Relaxed point defects in Zn11Mg3O14 (P3)

Each is one defect in a periodic cell, named by the atoms that it adds and removes. Nearby atoms may have rearranged, and its site needn't be the most stable one. Unless it was free, the lattice is the bulk crystal's, which may come from another functional.

One O vacancy (Mg9O41Zn33, charge +2), relaxed in r2SCAN+rVV10:
83
Lattice="8.5566 0 -5.1712 -4.2783 7.4102 -5.1712 4.2783 7.4102 5.1712" pbc="T T T"
Mg 4.885 9.175 -8.534
O 4.268 7.373 -8.383
Mg 5.502 5.998 -7.773
Mg 2.447 7.063 -7.775
O 6.094 2.807 -5.823
O 3.044 3.882 -5.761
O 5.521 5.979 -5.806
O 2.443 7.047 -5.81
O -0.573 8.084 -5.802
O 7.952 8.104 -5.812
O 1.791 10.224 -5.809
O 7.334 11.325 -5.803
Zn 7.866 3.287 -5.234
Zn 4.888 4.176 -5.17
Zn 1.78 5.261 -5.166
Zn -1.218 6.344 -5.169
Zn 8.502 14.694 -5.22
Zn 7.341 6.358 -5.138
Zn 1.232 8.454 -5.145
Zn 6.092 12.703 -5.137
Zn 4.157 7.019 -5.013
Zn 7.125 9.615 -5.042
Zn 3.382 10.893 -5.05
O 5.516 1.052 -3.206
O 7.911 3.205 -3.224
O 4.892 4.278 -3.205
O 1.841 5.332 -3.204
O -1.239 6.344 -3.205
O 7.318 6.365 -3.177
O 4.286 7.406 -3.163
O 1.253 8.456 -3.183
O 9.763 8.454 -3.207
O -1.796 9.529 -3.218
O 6.694 9.527 -3.201
O 3.675 10.561 -3.207
O 0.63 11.649 -3.198
O 9.153 11.654 -3.205
O 6.115 12.704 -3.177
O 2.411 2.11 -3.123
Zn 3.687 0.699 -2.61
Zn 6.082 2.827 -2.622
Zn 3.054 3.897 -2.628
Zn 0.002 4.948 -2.614
Zn 8.559 4.943 -2.613
Zn -0.597 8.1 -2.628
Zn 7.953 8.116 -2.557
Mg 4.884 9.172 -2.57
Zn 1.81 10.227 -2.555
Zn 10.367 10.227 -2.63
Zn -1.218 11.296 -2.615
Zn 7.337 11.298 -2.554
Zn 4.293 12.347 -2.554
Mg 5.521 5.998 -2.529
Mg 2.443 7.059 -2.537
O 1.245 13.4 -0.657
O 3.049 3.907 -0.648
O 0.01 4.988 -0.634
O 8.552 4.962 -0.63
O 5.513 6.009 -0.574
O 10.957 7.039 -0.644
O 2.486 7.054 -0.589
O 7.929 8.166 -0.596
O 4.885 9.168 -0.618
O 1.83 10.225 -0.589
O 4.25 12.31 -0.595
O 0.612 1.766 -0.386
Zn 2.58 2.132 -0.059
Zn 4.84 4.26 0.011
Zn 1.835 5.299 0.009
Zn 7.344 6.421 0.02
Zn 1.26 8.441 0.002
Zn 9.776 8.466 -0.002
Zn 0.647 11.672 -0.001
Zn 4.301 7.429 0.099
Zn 6.687 9.542 0.072
Zn 3.67 10.55 0.069
O 1.834 5.295 1.974
O 7.35 6.33 1.978
O 3.688 10.555 2.045
O 4.285 7.432 2.074
Mg 5.519 5.998 2.556
Mg 2.43 7.054 2.566
Mg 4.889 9.173 2.735

One Mg vacancy (Mg8O42Zn33, charge -2), relaxed in r2SCAN+rVV10:
83
Lattice="8.5566 0 -5.1712 -4.2783 7.4102 -5.1712 4.2783 7.4102 5.1712" pbc="T T T"
Zn 4.296 7.465 -10.237
O 4.214 7.232 -8.378
Mg 5.516 6.045 -7.732
Mg 2.457 7.091 -7.737
O 6.135 2.805 -5.809
O 3.074 3.907 -5.782
O 5.516 5.971 -5.765
O 2.424 7.063 -5.771
O -0.627 8.132 -5.806
O 7.958 8.089 -5.766
O 1.793 10.231 -5.76
O 7.351 11.326 -5.75
Zn 1.828 5.294 -5.162
Zn -1.242 6.375 -5.171
Zn 4.272 7.37 -5.156
Zn 6.767 9.54 -5.19
Zn 3.635 10.614 -5.196
Zn 7.984 3.134 -5.096
Zn 4.921 4.197 -5.144
Zn 7.347 6.325 -5.136
Zn 1.191 8.464 -5.134
O 4.893 9.177 -5.133
Zn 6.128 12.74 -5.139
O 2.404 2.116 -3.279
O 5.486 1.046 -3.194
O 7.846 3.282 -3.213
O 4.864 4.216 -3.177
O 1.822 5.288 -3.191
O -1.217 6.339 -3.2
O 7.337 6.366 -3.168
O 1.253 8.435 -3.166
O 9.82 8.457 -3.201
O -1.709 9.544 -3.197
O 3.591 10.647 -3.156
O 0.584 11.695 -3.187
O 9.235 11.668 -3.178
O 6.09 12.735 -3.168
O 4.266 7.312 -3.127
O 6.818 9.575 -3.148
Mg 4.891 9.176 -2.899
Zn 3.649 0.753 -2.606
Zn 6.133 2.801 -2.575
Zn 3.034 3.848 -2.609
Zn -0.017 4.914 -2.616
Zn 8.58 4.899 -2.577
Mg 5.519 5.955 -2.578
Mg 2.448 7.026 -2.569
Zn -0.629 8.12 -2.581
Zn 7.979 8.125 -2.59
Zn 1.769 10.246 -2.602
Zn 10.423 10.233 -2.609
Zn -1.269 11.266 -2.562
Zn 7.38 11.354 -2.603
Zn 4.261 12.371 -2.592
O 4.889 9.183 -0.799
O 0.611 1.763 -0.691
O 11.02 7.068 -0.657
O 1.222 13.439 -0.664
O 3.017 3.861 -0.638
O -0.007 4.922 -0.641
O 8.572 4.964 -0.591
O 5.505 5.972 -0.613
O 2.441 7.038 -0.608
O 7.964 8.115 -0.608
O 1.802 10.238 -0.613
O 4.271 12.373 -0.606
Zn 4.303 7.448 -0.073
Zn 6.694 9.531 -0.104
Zn 3.674 10.566 -0.104
Zn 4.83 4.221 0.018
Zn 1.812 5.269 0.01
Zn 7.333 6.36 0.004
Zn 1.228 8.464 -0.002
Zn 9.806 8.46 0.005
Zn 0.632 11.696 0.021
Zn 2.386 2.101 0.091
O 4.287 7.429 1.919
O 3.691 10.564 1.89
O 1.845 5.324 1.979
O 7.313 6.385 1.976
Mg 4.885 9.176 2.539
Mg 5.49 6.027 2.555
Mg 2.478 7.061 2.561

One Mg vacancy (Mg8O42Zn33, charge -1, atomic moments summing to 0.9 μB), relaxed in r2SCAN+rVV10:
83
Lattice="8.5566 0 -5.1712 -4.2783 7.4102 -5.1712 4.2783 7.4102 5.1712" pbc="T T T"
Zn 4.283 7.453 -10.265
O 4.225 7.24 -8.397
Mg 5.517 6.037 -7.732
Mg 2.463 7.092 -7.735
O 6.14 2.803 -5.798
O 3.076 3.906 -5.777
O 5.517 5.972 -5.765
O 2.432 7.065 -5.769
O -0.629 8.138 -5.798
O 7.953 8.097 -5.777
O 1.804 10.23 -5.76
O 7.346 11.319 -5.762
Zn 1.83 5.296 -5.157
Zn -1.244 6.371 -5.174
O 4.895 9.181 -5.151
Zn 6.769 9.54 -5.179
Zn 3.644 10.621 -5.188
Zn 7.977 3.132 -5.107
Zn 4.918 4.2 -5.145
Zn 7.349 6.33 -5.141
Zn 4.279 7.371 -5.148
Zn 1.198 8.461 -5.139
Zn 6.12 12.731 -5.144
O 2.413 2.118 -3.269
O 5.494 1.048 -3.191
O 7.853 3.279 -3.215
O 4.884 4.211 -3.173
O 1.827 5.288 -3.186
O -1.217 6.343 -3.199
O 7.335 6.365 -3.172
O 1.235 8.449 -3.169
O 9.811 8.458 -3.196
O -1.712 9.545 -3.218
O 6.811 9.573 -3.151
O 3.594 10.655 -3.158
O 0.575 11.673 -3.186
O 9.226 11.665 -3.179
O 6.101 12.736 -3.175
O 4.26 7.319 -3.127
Mg 4.888 9.178 -2.884
Zn 3.653 0.747 -2.606
Zn 6.13 2.798 -2.565
Zn 3.042 3.851 -2.609
Zn -0.014 4.915 -2.613
Zn 8.575 4.92 -2.585
Mg 5.514 5.966 -2.574
Mg 2.442 7.033 -2.569
Zn -0.625 8.11 -2.585
Zn 7.972 8.127 -2.586
Zn 1.787 10.246 -2.588
Zn 10.419 10.232 -2.608
Zn -1.265 11.274 -2.563
Zn 7.374 11.347 -2.596
Zn 4.271 12.377 -2.588
O 4.888 9.186 -0.791
O 0.61 1.762 -0.69
O 11.014 7.063 -0.656
O 1.218 13.433 -0.663
O 3.025 3.856 -0.63
O -0.007 4.916 -0.633
O 8.565 4.965 -0.602
O 5.502 5.97 -0.608
O 2.437 7.042 -0.608
O 7.962 8.116 -0.606
O 1.806 10.239 -0.607
O 4.275 12.377 -0.605
Zn 4.299 7.451 -0.069
Zn 6.692 9.532 -0.096
Zn 3.679 10.572 -0.092
Zn 4.841 4.222 0.016
Zn 1.816 5.275 0.002
Zn 7.328 6.363 0.008
Zn 1.226 8.466 0.004
Zn 9.797 8.455 0.006
Zn 0.627 11.688 0.021
Zn 2.379 2.102 0.058
O 4.285 7.422 1.923
O 3.687 10.566 1.901
O 1.843 5.312 1.977
O 7.315 6.38 1.979
Mg 4.885 9.172 2.528
Mg 5.489 6.019 2.553
Mg 2.473 7.06 2.556

One Zn vacancy (Mg9O42Zn32, charge -2), relaxed in r2SCAN+rVV10:
83
Lattice="8.5566 0 -5.1712 -4.2783 7.4102 -5.1712 4.2783 7.4102 5.1712" pbc="T T T"
O 4.278 7.408 -7.95
Mg 5.507 6.001 -7.778
Mg 2.445 7.049 -7.779
Mg 4.883 9.175 -7.778
O 6.099 2.825 -5.783
O 3.046 3.881 -5.775
O 5.543 5.947 -5.771
O 2.379 7.046 -5.772
O -0.601 8.125 -5.782
O 7.951 8.106 -5.776
O 4.913 9.235 -5.771
O 1.838 10.242 -5.776
O 7.336 11.277 -5.783
Zn 4.278 7.409 -5.353
Zn 7.947 3.14 -5.16
Zn 4.882 4.216 -5.163
Zn 1.818 5.285 -5.152
Zn 7.35 6.34 -5.152
Zn -1.25 6.366 -5.159
Zn 1.212 8.484 -5.162
Zn 6.742 9.528 -5.162
Zn 3.669 10.602 -5.153
Zn 6.14 12.72 -5.16
O 4.278 7.408 -3.277
O 5.496 1.061 -3.175
O 2.414 2.101 -3.209
O 7.947 3.201 -3.173
O 4.886 4.24 -3.184
O 1.847 5.286 -3.179
O -1.198 6.333 -3.172
O 7.334 6.364 -3.178
O 9.808 8.45 -3.21
O 1.23 8.467 -3.183
O -1.829 9.528 -3.174
O 6.719 9.519 -3.183
O 3.655 10.576 -3.179
O 9.167 11.637 -3.176
O 0.613 11.679 -3.209
O 6.088 12.688 -3.173
Zn 3.665 0.709 -2.587
Zn 6.114 2.825 -2.586
Zn 3.051 3.844 -2.579
Zn 0.011 4.902 -2.577
Zn 8.583 4.964 -2.577
Mg 5.491 6.016 -2.646
Mg 2.465 7.056 -2.644
Zn -0.611 8.111 -2.587
Zn 7.981 8.128 -2.579
Mg 4.878 9.155 -2.645
Zn 10.388 10.229 -2.588
Zn 1.804 10.255 -2.58
Zn -1.218 11.289 -2.588
Zn 7.332 11.29 -2.585
Zn 4.244 12.358 -2.578
O 0.664 1.93 -0.668
O 5.512 6.021 -0.676
O 2.459 7.035 -0.674
O 10.825 7.017 -0.669
O 4.864 9.173 -0.674
O 1.343 13.278 -0.665
O 3.104 3.879 -0.613
O 8.541 4.938 -0.605
O 0.005 4.952 -0.606
O 7.922 8.158 -0.614
O 1.808 10.193 -0.614
O 4.288 12.338 -0.605
Zn 2.411 2.097 0.008
Zn 4.914 4.267 -0.003
Zn 1.848 5.263 -0.025
Zn 7.352 6.38 -0.023
Zn 4.279 7.409 0.003
Zn 1.239 8.432 -0.004
Zn 9.812 8.449 0.008
Zn 6.682 9.532 -0.003
Zn 3.634 10.587 -0.025
Zn 0.61 11.682 0.008
O 1.853 5.303 1.948
O 3.668 10.561 1.948
O 7.314 6.361 1.95
O 4.278 7.408 1.955
Mg 5.493 6.026 2.625
Mg 2.472 7.05 2.621
Mg 4.87 9.152 2.622

One Zn vacancy (Mg9O42Zn32, charge -1, atomic moments summing to 0.9 μB), relaxed in r2SCAN+rVV10:
83
Lattice="8.5566 0 -5.1712 -4.2783 7.4102 -5.1712 4.2783 7.4102 5.1712" pbc="T T T"
O 4.277 7.41 -7.959
Mg 5.508 6 -7.772
Mg 2.443 7.049 -7.766
Mg 4.886 9.177 -7.769
O 6.101 2.817 -5.78
O 3.044 3.879 -5.774
O 5.54 5.948 -5.767
O 2.381 7.049 -5.766
O -0.607 8.124 -5.782
O 7.954 8.106 -5.772
O 4.915 9.241 -5.766
O 1.841 10.249 -5.777
O 7.34 11.285 -5.781
Zn 4.281 7.412 -5.334
Zn 7.943 3.15 -5.166
Zn 4.88 4.218 -5.16
Zn 1.817 5.286 -5.15
Zn 7.347 6.341 -5.152
Zn -1.247 6.363 -5.155
Zn 1.212 8.487 -5.159
Zn 6.747 9.528 -5.156
Zn 3.671 10.607 -5.154
Zn 6.139 12.712 -5.163
O 4.278 7.411 -3.271
O 5.499 1.056 -3.184
O 2.419 2.1 -3.205
O 7.945 3.19 -3.184
O 4.885 4.236 -3.182
O 1.846 5.288 -3.178
O -1.201 6.341 -3.177
O 7.334 6.361 -3.177
O 1.227 8.472 -3.185
O 9.804 8.451 -3.203
O -1.831 9.527 -3.181
O 6.721 9.521 -3.181
O 3.657 10.582 -3.185
O 9.167 11.64 -3.181
O 0.609 11.674 -3.211
O 6.095 12.693 -3.186
Zn 3.67 0.707 -2.591
Zn 6.112 2.822 -2.59
Zn 3.051 3.848 -2.587
Zn 0.009 4.914 -2.586
Zn 8.571 4.95 -2.595
Mg 5.488 6.015 -2.647
Mg 2.464 7.06 -2.642
Zn -0.608 8.116 -2.582
Zn 7.974 8.127 -2.584
Mg 4.878 9.159 -2.642
Zn 10.386 10.233 -2.593
Zn 1.809 10.255 -2.581
Zn -1.217 11.283 -2.59
Zn 7.335 11.29 -2.585
Zn 4.256 12.358 -2.585
O 0.658 1.918 -0.662
O 5.505 6.009 -0.672
O 2.458 7.036 -0.668
O 10.838 7.019 -0.667
O 4.873 9.17 -0.669
O 1.333 13.297 -0.66
O 3.082 3.864 -0.611
O 0.006 4.942 -0.607
O 8.556 4.953 -0.61
O 7.937 8.142 -0.608
O 1.813 10.2 -0.612
O 4.281 12.343 -0.608
Zn 2.416 2.091 0.012
Zn 4.9 4.259 -0.003
Zn 1.847 5.273 -0.02
Zn 7.332 6.372 -0.016
Zn 4.279 7.411 0.003
Zn 1.241 8.438 -0.001
Zn 9.805 8.454 0.007
Zn 6.69 9.528 -0.001
Zn 3.643 10.582 -0.02
Zn 0.618 11.681 0.007
O 1.847 5.297 1.955
O 7.318 6.358 1.954
O 4.279 7.406 1.959
O 3.669 10.567 1.955
Mg 5.493 6.02 2.614
Mg 2.47 7.048 2.595
Mg 4.871 9.153 2.602

One interstitial O atom (Mg9O43Zn33, charge -2), loosely relaxed in r2SCAN+rVV10:
85
Lattice="8.5566 0 -5.1712 -4.2783 7.4102 -5.1712 4.2783 7.4102 5.1712" pbc="T T T"
Zn 4.284 7.405 -10.316
O 4.193 7.396 -8.399
Mg 2.424 7.031 -7.77
Mg 5.545 6.145 -7.578
Mg 4.99 9.062 -7.577
O 6.151 7.771 -6.611
O 3.001 3.827 -5.807
O 2.459 7.089 -5.805
O -0.628 8.128 -5.828
O 1.716 10.241 -5.764
O 7.349 11.233 -5.792
O 6.158 2.741 -5.749
O 5.364 5.715 -5.571
O 4.68 9.399 -5.566
Zn 7.238 6.471 -5.27
Zn 6.703 9.369 -5.269
Zn 1.889 5.318 -5.179
Zn -1.238 6.363 -5.175
Zn 4.39 7.439 -5.231
Zn 6.111 12.621 -5.185
Zn 7.976 3.165 -5.112
Zn 4.817 3.996 -5.071
Zn 1.196 8.451 -5.133
Zn 3.48 10.751 -5.076
O -1.19 6.26 -3.265
O -1.832 9.621 -3.265
O 5.494 1.019 -3.223
O 2.405 2.092 -3.249
O 1.863 5.305 -3.204
O 7.328 6.343 -3.231
O 4.261 7.409 -3.203
O 1.156 8.448 -3.161
O 6.725 9.517 -3.23
O 0.597 11.688 -3.23
O 6.113 12.68 -3.207
O 8.013 3.09 -3.139
O 4.882 4.14 -3.101
O 9.901 8.515 -3.092
O 3.579 10.632 -3.105
O 9.202 11.749 -3.139
Mg 5.484 5.969 -2.717
Zn 8.007 8.118 -2.718
Mg 4.864 9.199 -2.72
Zn 3.664 0.721 -2.619
Zn 6.165 2.761 -2.561
Zn 3.024 3.841 -2.597
Zn 0.018 4.929 -2.598
Zn 8.532 4.917 -2.622
Mg 2.439 7.076 -2.603
Zn 1.733 10.224 -2.556
Zn -1.239 11.317 -2.603
Zn 7.37 11.259 -2.621
Zn 4.275 12.377 -2.603
Zn 10.413 10.33 -2.546
Zn -0.704 8.092 -2.441
O 0.596 1.752 -0.673
O 5.507 5.98 -0.713
O 7.958 8.128 -0.69
O 4.866 9.184 -0.712
O 1.218 13.413 -0.673
O 2.965 3.909 -0.637
O -0.057 4.947 -0.615
O 8.538 4.995 -0.633
O 2.521 7.046 -0.641
O 11.016 6.98 -0.636
O 1.883 10.341 -0.591
O 4.329 12.413 -0.64
O -0.262 8.163 -0.385
Zn 7.314 6.395 -0.063
Zn 6.69 9.476 -0.063
Zn 2.42 2.117 -0.003
Zn 4.79 4.267 -0.038
Zn 1.763 5.345 -0.007
Zn 4.341 7.409 -0.041
Zn 9.791 8.388 -0.035
Zn 3.729 10.655 -0.037
Zn 1.492 8.554 0.104
Zn 0.592 11.68 0.058
O 7.32 6.367 1.922
O 4.301 7.398 1.944
O 3.7 10.568 1.941
O 1.814 5.339 1.967
Mg 5.516 6 2.553
Mg 2.487 7.045 2.591
Mg 4.875 9.158 2.554

One interstitial O atom (Mg9O43Zn33, charge -1, atomic moments summing to 0.9 μB), relaxed in r2SCAN+rVV10:
85
Lattice="8.5566 0 -5.1712 -4.2783 7.4102 -5.1712 4.2783 7.4102 5.1712" pbc="T T T"
Zn 4.276 7.411 -10.316
O 4.206 7.396 -8.383
Mg 2.422 7.031 -7.767
Mg 5.54 6.102 -7.641
Mg 4.966 9.087 -7.624
O 6.18 7.759 -6.655
O 6.142 2.767 -5.758
O 3.011 3.834 -5.81
O 2.443 7.08 -5.798
O -0.629 8.125 -5.818
O 1.737 10.238 -5.765
O 7.339 11.244 -5.797
O 5.37 5.792 -5.621
O 4.707 9.33 -5.608
Zn 1.875 5.306 -5.174
Zn -1.233 6.359 -5.185
Zn 7.269 6.432 -5.235
Zn 4.328 7.426 -5.188
Zn 6.707 9.421 -5.247
Zn 6.11 12.648 -5.187
Zn 7.966 3.174 -5.123
Zn 4.822 4.047 -5.097
Zn 1.192 8.455 -5.137
Zn 3.514 10.717 -5.099
O -1.177 6.294 -3.254
O 5.498 1.026 -3.214
O 2.411 2.1 -3.231
O 8.005 3.107 -3.151
O 1.864 5.3 -3.199
O 7.323 6.35 -3.23
O 4.264 7.411 -3.187
O 1.167 8.452 -3.161
O 6.718 9.517 -3.239
O -1.808 9.579 -3.24
O 0.598 11.685 -3.221
O 9.201 11.724 -3.155
O 6.113 12.682 -3.21
O 4.893 4.165 -3.131
O 9.855 8.497 -3.134
O 3.596 10.614 -3.13
Mg 5.487 5.976 -2.674
Zn 7.976 8.122 -2.673
Mg 4.869 9.196 -2.682
Zn 3.666 0.719 -2.614
Zn 6.156 2.77 -2.564
Zn 3.041 3.847 -2.59
Zn 0.023 4.924 -2.601
Zn 8.537 4.924 -2.618
Mg 2.439 7.067 -2.597
Zn 1.751 10.237 -2.559
Zn 10.403 10.299 -2.557
Zn -1.234 11.316 -2.606
Zn 7.364 11.265 -2.623
Zn 4.278 12.365 -2.601
Zn -0.663 8.092 -2.482
O 0.599 1.761 -0.653
O 5.511 5.985 -0.687
O 7.952 8.123 -0.669
O 4.87 9.18 -0.691
O 1.216 13.417 -0.655
O 2.982 3.901 -0.624
O -0.051 4.954 -0.619
O 8.541 4.977 -0.633
O 2.51 7.049 -0.635
O 11.01 7.005 -0.638
O 1.875 10.326 -0.593
O 4.318 12.396 -0.632
O -0.307 8.163 -0.481
Zn 2.426 2.116 -0.003
Zn 4.811 4.264 -0.028
Zn 1.776 5.335 -0.009
Zn 7.324 6.381 -0.036
Zn 4.335 7.408 -0.022
Zn 9.787 8.409 -0.022
Zn 6.691 9.485 -0.041
Zn 3.72 10.638 -0.025
Zn 0.591 11.676 0.043
Zn 1.46 8.545 0.076
O 7.323 6.36 1.943
O 1.818 5.327 1.965
O 4.293 7.403 1.96
O 3.69 10.571 1.954
Mg 5.511 6.003 2.565
Mg 2.472 7.05 2.583
Mg 4.877 9.163 2.567

One interstitial Mg atom (Mg10O42Zn33, charge +2), loosely relaxed in r2SCAN+rVV10:
85
Lattice="8.5566 0 -5.1712 -4.2783 7.4102 -5.1712 4.2783 7.4102 5.1712" pbc="T T T"
O 4.239 7.34 -8.386
Mg 4.794 9.133 -7.864
Mg 5.472 5.937 -7.817
Mg 2.417 7.056 -7.73
O 5.513 5.973 -5.853
O 4.662 9.118 -5.896
O 6.102 2.82 -5.782
O 3.062 3.873 -5.78
O 2.399 7.017 -5.762
O -0.579 8.153 -5.758
O 1.787 10.241 -5.759
O 7.973 8.246 -5.694
O 7.43 11.199 -5.697
Zn 6.405 9.491 -5.414
Zn 8.491 0.071 -5.175
Zn 7.931 3.245 -5.17
Zn 1.78 5.244 -5.169
Zn -1.152 6.402 -5.158
Zn 7.315 6.387 -5.173
Zn 4.247 7.316 -5.173
Zn 3.59 10.622 -5.156
Zn 6.152 12.7 -5.173
Zn 4.892 4.235 -5.136
Zn 1.241 8.479 -5.119
Mg 8.552 9.88 -4.356
O 9.705 8.542 -3.339
O 6.825 9.554 -3.337
O 9.144 11.542 -3.34
O 5.518 1.057 -3.18
O 2.435 2.1 -3.183
O 7.914 3.185 -3.213
O 4.88 4.246 -3.184
O 1.839 5.262 -3.212
O 7.322 6.318 -3.206
O -1.251 6.357 -3.184
O 4.359 7.411 -3.214
O 3.675 10.557 -3.183
O 6.087 12.728 -3.207
O 1.255 8.433 -3.111
O -1.881 9.513 -3.109
O 0.623 11.688 -3.114
Mg 2.526 6.997 -2.691
Zn 3.687 0.722 -2.567
Zn 6.087 2.831 -2.567
Zn 3.059 3.854 -2.57
Zn 8.57 4.917 -2.596
Zn 0.011 4.962 -2.597
Mg 5.512 5.971 -2.558
Zn -0.606 8.115 -2.577
Mg 4.958 9.181 -2.648
Zn 1.83 10.236 -2.579
Zn -1.224 11.285 -2.579
Zn 4.25 12.348 -2.596
Zn 7.909 8.01 -2.521
Zn 10.5 10.253 -2.524
Zn 7.262 11.376 -2.522
O 2.601 6.892 -0.723
O 10.972 7.058 -0.681
O 4.906 9.196 -0.684
O 1.287 13.629 -0.725
O 0.601 1.822 -0.589
O 3.072 3.836 -0.589
O 8.612 4.907 -0.619
O -0.001 5.004 -0.621
O 5.557 5.977 -0.59
O 7.95 8.124 -0.609
O 4.222 12.318 -0.619
O 1.707 10.195 -0.526
Zn 1.412 8.217 -0.23
Zn 0.74 11.934 -0.237
Zn 1.841 5.207 0.013
Zn 7.402 6.328 0.003
Zn 4.375 7.428 -0.004
Zn 9.78 8.467 0.039
Zn 6.722 9.526 0.036
Zn 3.647 10.551 -0.004
Zn 2.447 2.098 0.053
Zn 4.872 4.241 0.051
O 1.853 5.311 1.988
O 7.357 6.372 1.961
O 4.235 7.477 1.956
O 3.702 10.592 1.963
Mg 5.511 6.097 2.479
Mg 2.404 7.109 2.527
Mg 4.904 9.197 2.613

One interstitial Zn atom (Mg9O42Zn34, charge +2), relaxed in r2SCAN+rVV10:
85
Lattice="8.5566 0 -5.1712 -4.2783 7.4102 -5.1712 4.2783 7.4102 5.1712" pbc="T T T"
O 4.242 7.352 -8.386
Mg 4.803 9.139 -7.855
Mg 5.476 5.959 -7.811
Mg 2.422 7.06 -7.732
O 5.508 5.97 -5.85
O 4.698 9.118 -5.886
O 6.103 2.823 -5.77
O 3.059 3.87 -5.763
O 2.408 7.016 -5.768
O -0.586 8.148 -5.759
O 1.794 10.238 -5.759
O 7.966 8.2 -5.737
O 7.401 11.223 -5.729
Zn 6.459 9.483 -5.435
Zn 8.494 0.067 -5.176
Zn 7.935 3.241 -5.163
Zn 1.784 5.254 -5.159
Zn -1.169 6.391 -5.176
Zn 7.312 6.372 -5.175
Zn 4.252 7.322 -5.171
Zn 3.607 10.612 -5.173
Zn 6.141 12.708 -5.173
Zn 4.89 4.236 -5.13
Zn 1.242 8.47 -5.137
Zn 8.54 9.886 -4.265
O 9.728 8.53 -3.309
O 6.798 9.54 -3.301
O 9.143 11.569 -3.304
O 5.518 1.057 -3.177
O 2.435 2.101 -3.178
O 7.918 3.185 -3.206
O 4.881 4.246 -3.178
O 1.84 5.267 -3.202
O -1.253 6.342 -3.201
O 7.318 6.32 -3.209
O 4.345 7.406 -3.21
O 3.685 10.562 -3.199
O 6.09 12.731 -3.209
O 1.247 8.431 -3.131
O -1.877 9.52 -3.121
O 0.628 11.682 -3.129
Mg 2.515 7.004 -2.676
Zn 3.687 0.721 -2.569
Zn 6.089 2.832 -2.568
Zn 3.059 3.855 -2.569
Zn 8.568 4.922 -2.597
Zn 0.009 4.959 -2.598
Mg 5.508 5.975 -2.56
Zn -0.616 8.101 -2.612
Mg 4.936 9.173 -2.644
Zn 1.844 10.228 -2.613
Zn -1.225 11.299 -2.609
Zn 4.254 12.347 -2.598
Zn 7.917 7.996 -2.507
Zn 10.509 10.265 -2.509
Zn 7.239 11.377 -2.499
O 2.581 6.926 -0.708
O 10.972 7.061 -0.679
O 4.91 9.195 -0.681
O 1.267 13.597 -0.714
O 0.599 1.818 -0.593
O 3.07 3.845 -0.587
O 8.604 4.914 -0.622
O -0.002 4.994 -0.624
O 5.553 5.985 -0.594
O 7.955 8.121 -0.597
O 1.752 10.21 -0.569
O 4.234 12.323 -0.623
Zn 0.717 11.885 -0.254
Zn 1.386 8.268 -0.24
Zn 2.442 2.101 0.04
Zn 4.879 4.245 0.036
Zn 1.84 5.228 0
Zn 7.395 6.327 0.009
Zn 4.365 7.432 -0.004
Zn 9.784 8.468 0.041
Zn 6.722 9.519 0.041
Zn 3.66 10.557 -0.007
O 1.844 5.317 1.977
O 7.354 6.369 1.967
O 4.245 7.47 1.959
O 3.704 10.588 1.96
Mg 5.51 6.086 2.488
Mg 2.421 7.096 2.531
Mg 4.904 9.192 2.612

O in place of one Mg atom (Mg8O43Zn33, charge -2), loosely relaxed in r2SCAN+rVV10:
84
Lattice="8.5566 0 -5.1712 -4.2783 7.4102 -5.1712 4.2783 7.4102 5.1712" pbc="T T T"
O 4.105 6.937 -8.715
Mg 5.523 6.089 -7.646
Mg 2.476 7.13 -7.641
O 4.421 7.82 -7.485
O 6.146 2.797 -5.816
O 3.082 3.915 -5.77
O 7.942 8.118 -5.752
O -0.64 8.152 -5.81
O 1.817 10.234 -5.754
O 5.552 5.928 -5.684
O 2.362 7.055 -5.682
O 7.363 11.359 -5.744
Zn -1.239 6.39 -5.167
Zn 4.272 7.379 -5.203
Zn 6.764 9.577 -5.173
Zn 3.65 10.628 -5.174
Zn 7.978 3.177 -5.112
Zn 4.929 4.171 -5.115
Zn 1.815 5.274 -5.134
Zn 7.371 6.352 -5.098
Zn 1.168 8.496 -5.098
O 4.9 9.194 -5.083
Zn 6.137 12.764 -5.103
O 2.431 2.13 -3.29
O 5.52 1.045 -3.187
O 7.86 3.322 -3.235
O 1.817 5.29 -3.164
O -1.241 6.369 -3.196
O 9.825 8.49 -3.23
O -1.701 9.582 -3.215
O 0.589 11.713 -3.213
O 9.248 11.708 -3.15
O 4.886 4.204 -3.149
O 7.361 6.39 -3.134
O 4.265 7.319 -3.127
O 1.229 8.466 -3.133
O 6.826 9.596 -3.129
O 3.596 10.67 -3.132
O 6.105 12.772 -3.13
Mg 4.893 9.181 -2.904
Zn 3.669 0.763 -2.613
Zn 6.177 2.799 -2.566
Zn 3.049 3.862 -2.606
Zn -0.029 4.942 -2.611
Zn 8.602 4.917 -2.562
Mg 5.527 5.967 -2.597
Mg 2.443 7.046 -2.588
Zn -0.66 8.152 -2.561
Zn 7.999 8.155 -2.589
Zn 1.769 10.278 -2.597
Zn 10.424 10.254 -2.616
Zn -1.255 11.294 -2.563
Zn 7.387 11.369 -2.592
Zn 4.275 12.393 -2.575
O 4.892 9.188 -0.793
O 0.625 1.828 -0.736
O 10.995 7.07 -0.719
O 1.244 13.443 -0.72
O 3.036 3.885 -0.642
O 0.001 4.954 -0.643
O 8.596 4.97 -0.58
O 5.523 5.991 -0.618
O 2.442 7.068 -0.615
O 7.984 8.137 -0.608
O 1.794 10.277 -0.609
O 4.26 12.38 -0.592
Zn 4.304 7.451 -0.082
Zn 6.702 9.537 -0.112
Zn 3.67 10.569 -0.113
Zn 4.853 4.231 -0.006
Zn 1.827 5.288 -0.012
Zn 7.36 6.377 -0.023
Zn 1.221 8.498 -0.03
Zn 9.818 8.465 0.015
Zn 0.638 11.733 0.047
Zn 2.395 2.14 0.079
O 4.297 7.452 1.925
O 3.688 10.595 1.879
O 1.852 5.334 1.954
O 7.342 6.402 1.952
Mg 5.518 6.035 2.5
Mg 2.464 7.077 2.501
Mg 4.902 9.219 2.489
Zn 4.296 7.497 4.969
